Relaxed structures: amorphous Hf50Si39Al11 oxide

A learned potential made each cell by melting and quenching, and DFT then relaxed it at 0 K.

A cell of the glass, with its volume free (Al4Hf17O66Si13), relaxed in r2SCAN+rVV10:
100
Lattice="10.8983 0 0 0 10.8983 0 0 0 10.8983" pbc="T T T"
O 0 4.063 0.071
O 4.253 8.222 0.07
Hf 2.384 9.098 0.058
Al 6.52 2.603 0.278
O 8.012 3.495 0.532
Si 4.614 4.407 0.55
O 1.117 1.711 0.907
Si 10.374 9.836 1.054
O 5.042 2.939 1.292
O 3.472 10.54 1.27
O 8.169 5.772 1.379
O 9.638 8.482 1.412
Hf 5.329 9.663 1.413
O 7.259 10.041 1.414
O 1.044 9.837 1.492
O 4.948 5.593 1.577
O 9.617 0.222 1.692
O 0.29 6.159 1.816
O 7.244 1.642 2.011
O 2.328 4.403 1.996
Si 8.083 0.228 2.255
Hf 2.032 0.707 2.372
Hf 9.374 6.832 2.441
Hf 8.258 3.718 2.555
Si 1.639 5.726 2.63
O 2.686 6.949 2.745
O 5.283 8.296 2.809
O 3.405 2.038 2.993
Hf 5.384 1.946 3.16
O 5.306 10.79 3.227
Hf 4.523 6.441 3.368
O 9.511 2.51 3.471
Al 2.523 3.558 3.552
O 6.592 3.591 3.596
O 9.204 5.137 3.691
O 1.19 2.299 3.805
O 8.168 10.781 3.814
O 2.002 10.452 4.031
O 8.449 7.538 4.061
O 4.003 4.523 4.17
O 1.388 5.09 4.156
Al 5.061 9.321 4.401
Si 10.669 2.453 4.606
O 6.256 6.015 4.776
O 4.264 7.743 5.044
O 5.06 2.135 5.145
Hf 8.408 9.336 5.088
Hf 8.331 5.889 5.337
O 10.386 8.845 5.269
O 6.458 8.978 5.412
O 10.411 1.099 5.528
Si 2.502 10.537 5.525
Hf 5.489 4.192 5.561
O 4.128 10.328 5.644
O 10.739 3.607 5.711
O 7.588 4.13 6.042
Hf 0.99 5.192 6.225
O 1.395 7.152 6.181
O 2.52 1.076 6.339
Hf 5.587 7.323 6.528
Si 0.489 8.451 6.469
O 9.902 5.908 6.627
O 2.634 4.099 6.714
O 1.565 9.762 6.658
O 8.528 10.487 6.676
Si 9.457 0.851 6.795
Hf 4.71 1.213 6.897
O 5.068 5.46 7.01
O 7.75 7.22 6.95
O 8.61 2.095 7.348
O 5.989 2.81 7.376
Si 7.556 3.306 7.46
O 10.509 8.296 7.833
O 5.904 0.019 7.882
Al 9.301 7.039 7.873
O 10.504 0.498 8.095
Hf 1.764 0.704 8.201
O 4.852 8.053 8.25
O 3.506 1.889 8.406
O 1.124 5.156 8.563
Hf 2.702 3.808 8.656
O 7.949 4.264 8.658
O 1.227 2.425 9.269
O 8.189 10.755 9.3
Si 6.579 10.886 9.331
O 2.383 10.246 9.386
Si 9.681 0.303 9.551
O 9.385 6.377 9.552
Si 5.381 8.053 9.748
O 6.474 6.928 10.059
O 6.019 9.553 10.115
O 6.181 1.223 10.247
Hf 0.328 5.891 10.228
O 9.84 1.73 10.268
Hf 7.62 5.306 10.332
O 10.481 10.047 10.332
O 5.877 4.199 10.368
O 3.377 4.499 10.398
O 1.438 7.467 10.526
Si 0.311 2.524 10.684

A cell of the glass, with its volume free (Al4Hf17O68Si14), relaxed in r2SCAN+rVV10:
103
Lattice="10.9698 0 0 0 10.9698 0 0 0 10.9698" pbc="T T T"
O 7.623 3.435 0.13
O 1.587 10.202 0.149
O 5.722 6.964 0.169
Hf 5.775 0.573 0.372
Hf 0.35 4.122 0.439
O 3.877 4.839 0.435
O 3.206 7.545 0.379
Hf 10.546 10.025 0.366
O 1.386 5.817 0.524
O 5.925 9.444 0.747
O 5.493 2.457 1.223
Hf 7.3 7.902 1.199
O 3.341 0.925 1.27
O 8.589 9.497 1.403
O 1.502 2.901 1.477
Hf 1.325 7.524 1.543
O 9.926 0.551 1.579
O 9.854 4.719 1.726
O 6.139 4.875 1.668
Hf 4.533 6.226 1.733
O 7.253 0.899 1.859
Hf 7.197 3.155 2.11
O 0.411 9.313 2.211
Si 8.558 10.951 2.199
Si 2.364 1.826 2.281
O 5.861 7.46 2.685
O 8.27 6.67 2.819
O 0.017 6.778 2.835
O 1.364 0.719 2.924
Si 9.7 5.836 2.882
O 2.816 6.872 2.901
O 8.967 2.604 3.14
Si 1.049 10.199 3.383
O 3.195 2.472 3.489
O 8.433 10.567 3.791
O 4.562 5.511 3.919
O 6.975 4.149 4.035
O 2.242 9.332 4.009
Hf 6.537 6.235 4.1
O 9.581 5.005 4.322
Si 9.465 3.375 4.436
Si 3.136 6.2 4.376
O 1.925 5.118 4.622
O 10.901 10.373 4.628
O 5.549 2.388 5.072
O 0.021 3.061 5.111
Si 9.298 10.148 5.072
Hf 3.609 2.078 5.371
O 6.163 7.599 5.411
O 2.349 0.552 5.496
O 8.379 2.861 5.613
Si 6.711 3.436 5.569
Si 1.076 4.249 5.687
O 3.409 7.145 5.681
O 8.963 8.741 5.724
Hf 2.251 9.068 5.987
O 9.332 0.44 6.17
O 6.419 4.983 6.246
O 0.839 7.644 6.191
Hf 0.561 0.734 6.324
O 2.245 3.298 6.382
O 0.381 5.141 6.82
O 3.986 9.425 6.828
Al 8.129 1.559 6.948
Hf 5.07 7.848 7.052
O 6.728 2.736 7.19
O 0.977 10.114 7.202
Al 8.677 8.078 7.321
O 4.024 1.765 7.398
Si 0.488 6.683 7.41
O 6.815 0.358 7.56
O 8.686 4.763 7.645
O 7.248 7.019 7.617
Si 7.217 5.396 7.661
Al 5.617 1.668 8.035
O 0.552 1.906 7.992
O 10.02 7.194 8.118
O 8.512 9.449 8.336
O 8.989 2.027 8.408
Hf 2.577 2.856 8.526
O 1.512 6.717 8.633
O 5.92 9.101 8.661
Si 7.163 10.172 8.726
O 4.219 7.075 8.779
O 3.999 4.205 8.996
O 6.705 4.798 9.11
Si 10.394 1.564 9.154
Hf 8.7 3.895 9.472
O 10.381 0.074 9.647
O 1.528 4.149 9.612
O 5.482 1.986 9.745
Hf 2.807 5.778 9.842
O 2.388 1.46 9.858
Al 9.861 6.987 9.972
O 7.227 0.045 10.084
O 9.998 5.242 10.079
O 10.308 2.687 10.31
Hf 4.728 8.469 10.292
O 4.119 10.498 10.312
Hf 5.509 3.892 10.635
O 8.307 7.362 10.6
Si 2.759 0.257 10.833
O 10.903 8.017 10.96

A cell of the glass, with its volume free (Al2Hf17O65Si14), relaxed in r2SCAN+rVV10:
98
Lattice="10.9064 0 0 0 10.9064 0 0 0 10.9064" pbc="T T T"
O 9.321 1.622 0.026
Si 2.503 1.856 0.01
O 4.047 1.429 0.254
Hf 6.515 5.396 0.307
Hf 5.442 0.081 0.386
Hf 9.105 3.492 0.53
Si 0.357 7.128 0.628
Hf 9.037 10.68 0.577
O 4.476 4.897 1.012
Al 4.705 7.802 1.153
O 1.739 1.694 1.441
O 4.717 9.483 1.404
O 7.147 0.459 1.452
O 8.143 5.1 1.522
O 1.041 8.363 1.462
O 5.968 6.754 1.709
O 10.789 6.057 1.766
O 3.441 7.15 2.199
O 10.829 0.011 2.313
O 9.701 3.26 2.419
O 8.8 9.582 2.374
Si 1.286 0.866 2.727
Hf 4.635 5.477 2.952
Hf 9.384 5.503 3.082
Hf 2.201 8.399 3.065
O 2.37 10.617 3.213
O 6.019 4.066 3.292
Si 10.049 9.905 3.335
Hf 7.262 0.052 3.389
O 8.177 7.046 3.412
O 5.377 0.577 3.493
O 2.891 4.755 3.593
O 0.789 1.722 3.98
O 7.79 1.956 4.013
O 0.223 8.891 4.018
O 1.342 6.81 4.144
O 6.656 9.196 4.107
O 0.15 4.447 4.158
O 5.474 6.907 4.213
Si 6.954 7.614 4.225
Hf 9.974 2.704 4.324
Si 6.995 3.374 4.368
Si 1.583 5.171 4.422
O 9.27 10.729 4.502
O 8.372 4.259 4.596
Hf 4 10.789 4.615
O 3.548 8.749 4.663
O 9.973 6.555 5.232
Si 0.217 7.718 5.308
O 3.693 1.616 5.498
O 6.04 3.103 5.667
O 7.101 7.458 5.892
O 1.858 4.906 5.988
O 9.766 1.739 6.134
Hf 4.862 7.936 6.102
O 10.051 8.735 6.232
O 4.209 6.099 6.276
O 4.928 10.121 6.319
Si 4.701 2.494 6.376
O 1.401 7.757 6.401
Hf 9.529 10.614 6.58
Si 3.165 5.068 6.908
Hf 8.808 7.012 6.926
O 3.883 3.651 7.129
O 7.711 10.637 7.057
O 5.334 1.641 7.626
Al 9.852 2.274 7.817
O 8.577 5.274 7.818
O 10.803 3.685 7.899
O 3.512 8.086 7.957
O 5.919 8.37 8.021
Hf 6.003 10.586 7.981
O 10.74 6.383 8.098
O 10.544 0.603 8.228
O 8.224 2.591 8.328
O 2.677 5.616 8.359
Hf 1.521 7.487 8.36
O 8.781 8.282 8.44
Si 10.039 4.958 8.524
O 1.232 9.427 8.656
Hf 6.495 2.786 9.083
Si 4.659 8.314 9.067
Si 0.653 10.748 9.344
O 5.255 4.526 9.504
O 4.771 9.855 9.615
O 6.48 0.85 9.671
O 1.788 0.91 9.802
Si 8.492 7.971 10.001
O 9.936 4.692 10.115
Hf 3.403 5.07 10.228
O 7.428 6.761 10.15
O 4.478 7.282 10.326
O 2.448 3.395 10.436
O 1.522 6.631 10.443
O 7.831 9.373 10.553
O 10.672 10.24 10.554
O 9.903 7.634 10.765
O 7.155 3.415 10.868
